Relaxed crystal structures

Be3Se2S (Imm2), relaxed in r2SCAN+rVV10:
{"group": "Imm2", "cell": {"a": 3.573, "b": 10.716, "c": 5.048}, "sites": [["Be", "2b", 0, 0.5, 0.2716], ["Be", "4d", 0, 0.1601, 0.2463], ["S", "2a", 0, 0, 0.0046], ["Se", "4d", 0, 0.3345, 0.0051]]}

Zn3Se2S (Imm2), relaxed in r2SCAN+rVV10:
{"group": "Imm2", "cell": {"a": 3.924, "b": 11.776, "c": 5.544}, "sites": [["Zn", "2b", 0, 0.5, 0.27], ["Zn", "4d", 0, 0.1607, 0.2465], ["S", "2a", 0, 0, 0.0027], ["Se", "4d", 0, 0.3344, 0.0055]]}

Zn3Se2S (P3m1), relaxed in r2SCAN+rVV10:
{"group": "P3m1", "cell": {"a": 3.924, "c": 9.617}, "sites": [["Zn", "1a", 0, 0, 0], ["Zn", "1b", "1/3", "2/3", 0.3145], ["Zn", "1c", "2/3", "1/3", 0.6575], ["S", "1a", 0, 0, 0.2416], ["Se", "1b", "1/3", "2/3", 0.5687], ["Se", "1c", "2/3", "1/3", 0.9107]]}

Sr3TeSe2 (P-3m1), relaxed in r2SCAN+rVV10:
{"group": "P-3m1", "cell": {"a": 4.51, "c": 11.075}, "sites": [["Sr", "2d", "1/3", "2/3", 0.1805], ["Sr", "1b", 0, 0, 0.5], ["Te", "1a", 0, 0, 0], ["Se", "2d", "1/3", "2/3", 0.6599]]}

Be3TeSe2 (P3m1), relaxed in r2SCAN+rVV10:
{"group": "P3m1", "cell": {"a": 3.764, "c": 9.205}, "sites": [["Be", "1a", 0, 0, 0], ["Be", "1b", "1/3", "2/3", 0.3647], ["Be", "1c", "2/3", "1/3", 0.6818], ["Te", "1a", 0, 0, 0.265], ["Se", "1b", "1/3", "2/3", 0.6056], ["Se", "1c", "2/3", "1/3", 0.9244]]}

Be3TeSe2 (I-4m2), relaxed in r2SCAN+rVV10:
{"group": "I-4m2", "cell": {"a": 3.765, "c": 15.901}, "sites": [["Be", "4f", 0, 0.5, 0.0928], ["Be", "2d", 0, 0.5, 0.75], ["Te", "2a", 0, 0, 0], ["Se", "4e", 0, 0, 0.3287]]}

Zn3Se2S (Cmc21), relaxed in r2SCAN+rVV10:
{"group": "Cmc2_1", "cell": {"a": 11.752, "b": 6.782, "c": 6.435}, "sites": [["Zn", "4a", 0, 0.3444, 0.008], ["Zn", "8b", 0.1609, 0.8271, 0.991], ["S", "4a", 0, 0.3375, 0.3709], ["Se", "8b", 0.1649, 0.8318, 0.3704]]}
